Relaxed surfaces of Ta3NC2 (P63/mmc)

Miller indices refer to the conventional cell with roughly a = 3.1 Å, c = 16.0 Å. A slab's termination, or an adsorbate's site, needn't be the most stable one. Unless it was free, the lattice is the bulk crystal's, which may come from another functional.

A (10-10) slab (16 C, 8 N and 24 Ta atoms), relaxed in r2SCAN:
48
Lattice="3.059 0 0 0 16.2793 0 0 0 26.3797" pbc="T T F"
Ta 1.53 2.598 7.65
Ta 1.53 5.542 7.65
C 0 1.254 8.218
C 0 6.885 8.218
N 0 4.07 8.443
Ta 1.53 0.07 9.264
Ta 1.53 8.07 9.264
C 0 9.427 10.036
C 0 14.992 10.036
Ta 0 2.638 10.097
Ta 0 5.501 10.097
N 0 12.209 10.473
C 1.53 1.27 10.948
C 1.53 6.869 10.948
N 1.53 4.07 10.995
Ta 1.53 10.772 10.972
Ta 1.53 13.647 10.972
Ta 0 8.166 11.896
Ta 0 16.253 11.896
Ta 1.53 2.613 12.723
Ta 1.53 5.527 12.723
C 1.53 9.464 12.734
C 1.53 14.955 12.734
N 1.53 12.209 12.835
N 0 4.07 13.545
C 0 1.324 13.646
C 0 6.815 13.646
Ta 0 10.752 13.657
Ta 0 13.667 13.657
Ta 1.53 0.026 14.484
Ta 1.53 8.113 14.484
Ta 0 2.633 15.407
Ta 0 5.507 15.407
C 0 9.41 15.432
N 0 12.209 15.385
C 0 15.009 15.432
N 1.53 4.07 15.907
C 1.53 1.287 16.344
C 1.53 6.852 16.344
Ta 1.53 10.778 16.283
Ta 1.53 13.641 16.283
Ta 0 8.209 17.116
Ta 0 16.21 17.116
N 1.53 12.209 17.937
C 1.53 9.394 18.161
C 1.53 15.025 18.161
Ta 0 10.738 18.73
Ta 0 13.681 18.73

A (10-12) slab (20 C, 10 N and 30 Ta atoms), relaxed in r2SCAN:
60
Lattice="3.059 0 0 0 17.1198 0 0 0 29.9596" pbc="T T F"
Ta 1.53 4.561 7.751
N 0 3.115 8.108
C 0 5.819 8.596
Ta 0 1.313 9.222
C 1.53 16.941 9.382
Ta 1.53 6.722 9.908
Ta 0 15.459 10.011
Ta 0 4.046 10.071
C 1.53 13.824 10.272
N 1.53 2.419 10.493
Ta 0 12.501 10.942
C 0 7.841 11.04
C 1.53 5.13 11.238
Ta 1.53 0.565 11.597
C 0 16.142 11.979
N 0 10.521 12.122
Ta 1.53 8.866 12.281
Ta 0 6.121 12.488
Ta 1.53 14.618 12.455
Ta 1.53 3.309 12.556
N 0 1.666 12.919
C 0 13.134 12.926
Ta 1.53 11.572 13.355
C 1.53 7.105 13.662
C 0 4.3 13.768
Ta 0 16.855 14.093
C 1.53 15.345 14.516
N 1.53 9.715 14.577
Ta 0 8.077 14.899
Ta 1.53 5.28 14.98
Ta 0 13.84 14.98
Ta 0 2.484 15.06
N 1.53 0.845 15.382
C 1.53 12.335 15.444
Ta 0 10.826 15.866
C 0 6.26 16.191
C 1.53 3.456 16.297
Ta 1.53 16.109 16.604
N 0 8.895 17.04
C 0 14.547 17.033
Ta 1.53 7.252 17.403
Ta 0 4.44 17.471
Ta 1.53 13.062 17.505
Ta 1.53 1.695 17.678
N 0 0.04 17.837
C 0 11.539 17.98
Ta 1.53 9.996 18.363
C 1.53 5.43 18.721
C 0 2.72 18.919
Ta 0 15.179 19.017
N 1.53 8.142 19.467
C 1.53 13.856 19.687
Ta 0 6.515 19.889
Ta 0 12.221 19.948
Ta 1.53 3.839 20.051
C 1.53 10.74 20.578
Ta 0 9.248 20.738
C 0 4.742 21.364
N 0 7.446 21.852
Ta 1.53 6 22.209

A (10-11) slab (16 C, 8 N and 24 Ta atoms), relaxed in r2SCAN with the first 21 atoms held:
48
Lattice="3.059 0 0 1.5295 16.4934 0 0 0 27.5381" pbc="T T F"
C 1.53 6.041 11.613
N 3.059 11.484 11.604
C 3.059 14.216 12.049
Ta 1.53 9.915 12.244
Ta 1.53 1.597 12.68
Ta 3.059 7.183 12.694
Ta 1.53 12.769 12.708
Ta 1.53 4.451 13.144
C 3.059 0.15 13.339
N 3.059 2.882 13.783
C 1.53 8.325 13.774
Ta 3.059 15.217 14.001
C 3.059 5.615 14.228
N 1.53 11.058 14.219
C 1.53 13.791 14.664
Ta 3.059 9.489 14.859
Ta 3.059 1.172 15.294
Ta 1.53 6.757 15.309
Ta 3.059 12.343 15.323
Ta 3.059 4.025 15.759
C 3.059 16.217 15.953
Ta 1.53 2.337 7.669
C 3.059 0.913 8.013
Ta 1.53 5.269 8.129
N 3.059 3.69 8.66
C 3.059 6.506 8.903
Ta 3.059 16.059 8.86
C 1.53 14.494 9.358
Ta 3.059 2.013 10.078
Ta 1.53 7.509 10.122
Ta 3.059 13.277 10.205
Ta 3.059 4.841 10.539
C 1.53 0.551 10.695
C 3.059 8.733 11.11
N 1.53 3.292 11.201
Ta 1.53 15.619 11.409
N 1.53 2.534 16.05
C 3.059 7.888 16.407
Ta 1.53 14.723 16.544
N 3.059 10.685 16.728
C 1.53 5.25 16.932
Ta 1.53 9.127 17.4
C 3.059 13.399 17.409
Ta 1.53 11.95 17.812
Ta 3.059 6.487 17.933
C 1.53 7.573 19.104
N 1.53 10.336 19.203
Ta 3.059 8.944 19.756

A (20-21) slab (32 C, 16 N and 48 Ta atoms), relaxed in r2SCAN with the first 48 atoms held:
96
Lattice="3.059 0 0 1.5295 32.6662 0 0 0 28.3223" pbc="T T F"
Ta 1.53 10.37 11.631
Ta 3.059 21.436 11.645
Ta 1.53 32.236 11.638
Ta 1.53 13.252 11.865
C 3.059 25.349 11.963
C 1.53 17.164 12.184
N 3.059 28.108 12.188
Ta 3.059 7.683 12.298
N 1.53 19.924 12.408
C 3.059 30.868 12.413
C 1.53 22.684 12.633
Ta 1.53 2.114 12.731
Ta 1.53 4.996 12.965
Ta 3.059 15.796 12.958
Ta 1.53 26.596 12.951
Ta 1.53 29.478 13.185
C 1.53 8.908 13.284
C 3.059 0.724 13.504
N 1.53 11.668 13.508
Ta 3.059 23.909 13.618
N 3.059 3.484 13.728
C 1.53 14.428 13.733
C 3.059 6.243 13.953
Ta 1.53 18.34 14.051
Ta 3.059 10.155 14.271
Ta 1.53 21.222 14.286
Ta 3.059 32.022 14.278
Ta 3.059 13.037 14.506
C 1.53 25.134 14.604
C 3.059 16.95 14.824
N 1.53 27.894 14.828
Ta 1.53 7.468 14.938
N 3.059 19.709 15.049
C 1.53 30.653 15.053
C 3.059 22.469 15.273
Ta 3.059 1.899 15.371
Ta 3.059 4.781 15.606
Ta 1.53 15.581 15.599
Ta 3.059 26.381 15.591
Ta 3.059 29.263 15.826
C 3.059 8.693 15.924
C 1.53 0.509 16.144
N 3.059 11.453 16.149
Ta 1.53 23.694 16.259
N 1.53 3.269 16.369
C 3.059 14.213 16.373
C 1.53 6.028 16.593
Ta 3.059 18.125 16.692
Ta 1.53 2.448 7.667
Ta 1.53 5.407 7.884
C 3.059 1.056 8.123
N 3.059 3.878 8.543
C 3.059 6.705 8.555
Ta 1.53 18.745 8.973
Ta 3.059 32.447 9.075
Ta 1.53 21.686 9.213
C 3.059 17.361 9.432
Ta 1.53 7.808 9.681
C 1.53 30.928 9.702
N 3.059 20.147 9.874
C 3.059 22.976 9.896
Ta 3.059 2.324 10.093
Ta 3.059 5.179 10.325
Ta 1.53 16.101 10.377
C 3.059 9.097 10.571
Ta 3.059 29.791 10.647
C 1.53 0.924 10.824
C 3.059 14.68 11.029
Ta 1.53 24.054 11.042
N 1.53 3.691 11.111
N 3.059 11.854 11.226
C 1.53 6.473 11.271
Ta 3.059 18.582 11.42
Ta 1.53 9.953 16.905
Ta 1.53 31.74 16.851
Ta 3.059 21.009 16.964
Ta 1.53 12.799 17.138
N 1.53 19.53 17.346
C 3.059 24.908 17.263
N 3.059 27.723 17.36
Ta 3.059 7.322 17.511
C 1.53 16.701 17.526
C 3.059 30.483 17.819
C 1.53 22.318 18.012
Ta 3.059 15.279 18.179
Ta 1.53 26.223 18.154
Ta 1.53 29.074 18.336
C 1.53 8.407 18.654
N 1.53 11.236 18.681
Ta 3.059 23.641 18.902
C 1.53 14.02 19.125
Ta 3.059 9.697 19.339
Ta 3.059 12.637 19.585
N 1.53 27.577 19.852
C 1.53 24.818 19.98
Ta 3.059 26.237 20.519

A (20-23) slab (32 C, 16 N and 48 Ta atoms), relaxed in r2SCAN with the first 49 atoms held:
96
Lattice="3.059 0 0 1.5295 33.5145 0 0 0 28.5837" pbc="T T F"
Ta 1.53 15.187 11.718
N 3.059 19.35 11.825
Ta 1.53 1.084 11.912
Ta 1.53 9.41 12.126
C 1.53 24.777 12.241
C 3.059 13.713 12.268
Ta 3.059 6.651 12.362
C 3.059 22.04 12.482
C 1.53 33.103 12.456
Ta 1.53 3.892 12.597
Ta 1.53 12.219 12.812
N 1.53 27.467 12.898
Ta 3.059 31.63 13.005
N 3.059 2.278 13.112
Ta 3.059 17.527 13.198
Ta 3.059 25.853 13.413
C 1.53 7.706 13.528
Ta 1.53 23.094 13.648
C 1.53 30.157 13.554
C 1.53 16.032 13.743
C 3.059 4.968 13.769
Ta 3.059 20.335 13.884
Ta 3.059 28.662 14.098
N 1.53 10.395 14.185
Ta 3.059 14.559 14.292
N 1.53 18.722 14.399
Ta 3.059 0.455 14.485
Ta 3.059 8.782 14.7
C 1.53 13.085 14.841
C 3.059 24.149 14.815
Ta 1.53 6.023 14.935
C 3.059 32.475 15.029
C 1.53 21.411 15.056
Ta 3.059 3.264 15.171
Ta 3.059 11.59 15.385
N 3.059 26.839 15.471
Ta 1.53 31.002 15.579
N 1.53 1.65 15.686
Ta 1.53 16.898 15.772
Ta 1.53 25.225 15.986
C 3.059 7.077 16.102
C 3.059 29.528 16.128
Ta 3.059 22.466 16.222
C 1.53 4.34 16.342
C 3.059 15.404 16.316
Ta 1.53 19.707 16.458
Ta 1.53 28.034 16.672
N 3.059 9.767 16.758
Ta 1.53 13.93 16.865
Ta 1.53 4.817 7.761
N 3.059 3.387 8.215
Ta 3.059 18.671 8.253
C 3.059 6.136 8.521
C 1.53 17.224 8.483
Ta 3.059 21.572 8.948
Ta 3.059 15.808 9.221
N 1.53 19.949 9.336
Ta 3.059 1.659 9.472
C 1.53 14.211 9.586
C 1.53 0.184 9.76
Ta 1.53 7.132 9.774
C 1.53 22.741 9.826
Ta 3.059 4.458 10.095
Ta 3.059 12.956 10.345
Ta 1.53 32.281 10.516
N 1.53 2.848 10.642
Ta 1.53 18.16 10.627
C 3.059 8.297 10.882
C 3.059 30.68 10.891
C 3.059 16.658 11.128
Ta 3.059 23.634 11.125
C 1.53 5.614 11.182
Ta 1.53 20.941 11.31
Ta 1.53 29.378 11.642
N 3.059 11.041 11.75
N 3.059 18.199 16.636
Ta 3.059 33.255 16.94
Ta 1.53 8.194 17.227
C 1.53 23.51 17.406
Ta 3.059 5.519 17.489
C 3.059 12.489 17.576
C 3.059 20.84 17.726
C 1.53 31.956 17.692
Ta 1.53 10.997 17.863
N 1.53 26.274 17.943
Ta 3.059 30.355 18.067
Ta 3.059 24.67 18.49
C 1.53 6.486 18.763
Ta 1.53 21.999 18.819
C 1.53 28.939 18.823
N 1.53 9.234 19.123
Ta 3.059 27.467 19.113
Ta 3.059 7.791 19.55
C 3.059 22.996 20.07
N 3.059 25.744 20.372
Ta 1.53 24.318 20.827
